Relaxed structures: P6/mmm YbSi2(11-20) on P63mc CdSe(10-10)

1 cell of YbSi2(11-20) on 1 of CdSe(10-10), with [0001] along [1-210]; the film is strained by +3.3% and +1.8% in the plane and −2.8% along its normal. The learned potential PET-MAD placed the film on the substrate, for up to three pairs of terminations. DFT then relaxed up to 6 Å on each side of the interface, with the rest of the substrate held and the rest of the film rigid, and the same atoms of each slab alone.

The interface (12 Cd, 12 Se, 12 Si and 6 Yb atoms), relaxed in r2SCAN+rVV10:
42
Lattice="4.3285 0 0 0 7.0487 0 0 0 46.08" pbc="T T F"
Se 2.163 4.154 6.652
Cd 2.167 6.536 7.489
Cd 0 3.524 8
Se 0.001 0.805 8.12
Se 4.328 4.354 10.554
Cd 0.001 7.003 10.639
Se 2.164 0.87 11.832
Cd 2.164 3.523 11.832
Se 2.164 4.394 14.331
Cd 2.164 7.047 14.331
Se 0 0.87 15.58
Cd 0 3.523 15.58
Se 0 4.394 18.079
Cd 0 7.047 18.079
Se 2.164 0.87 19.329
Cd 2.164 3.523 19.329
Se 2.164 4.394 21.828
Cd 2.164 7.047 21.828
Se 4.311 0.91 23.019
Cd 0.001 3.565 23.125
Cd 4.106 0.011 25.48
Se 0.031 4.434 25.643
Se 1.93 0.918 26.661
Cd 2.198 3.556 26.955
Si 3.577 3.455 29.321
Si 3.481 5.817 29.311
Yb 1.237 1.016 29.36
Si 3.199 2.25 31.292
Yb 1.254 4.627 31.282
Si 3.455 6.948 31.326
Yb 1.191 1.099 33.343
Si 3.517 3.458 33.273
Si 3.263 5.777 33.315
Si 3.344 2.297 35.249
Yb 1.183 4.647 35.234
Si 3.367 6.989 35.245
Yb 1.182 1.128 37.303
Si 3.34 3.465 37.262
Si 3.345 5.84 37.268
Si 3.347 2.325 39.3
Yb 1.181 4.653 39.266
Si 3.345 6.989 39.306

The strained slab of P6/mmm YbSi2(11-20) alone (12 Si and 6 Yb atoms), relaxed in r2SCAN+rVV10:
18
Lattice="4.3285 0 0 0 7.0487 0 0 0 24" pbc="T T F"
Si 3.305 3.417 7.006
Si 3.287 5.831 7.005
Yb 1.132 1.098 7.178
Si 3.236 2.286 9.041
Yb 1.131 4.621 9.001
Si 3.359 6.959 9.043
Si 3.395 3.457 11.037
Si 3.194 5.776 11.032
Yb 1.136 1.095 11.086
Si 3.294 2.268 12.99
Yb 1.133 4.619 12.975
Si 3.317 6.96 12.986
Yb 1.132 1.099 15.044
Si 3.289 3.436 15.003
Si 3.295 5.812 15.009
Si 3.297 2.296 17.042
Yb 1.131 4.624 17.007
Si 3.295 6.96 17.047
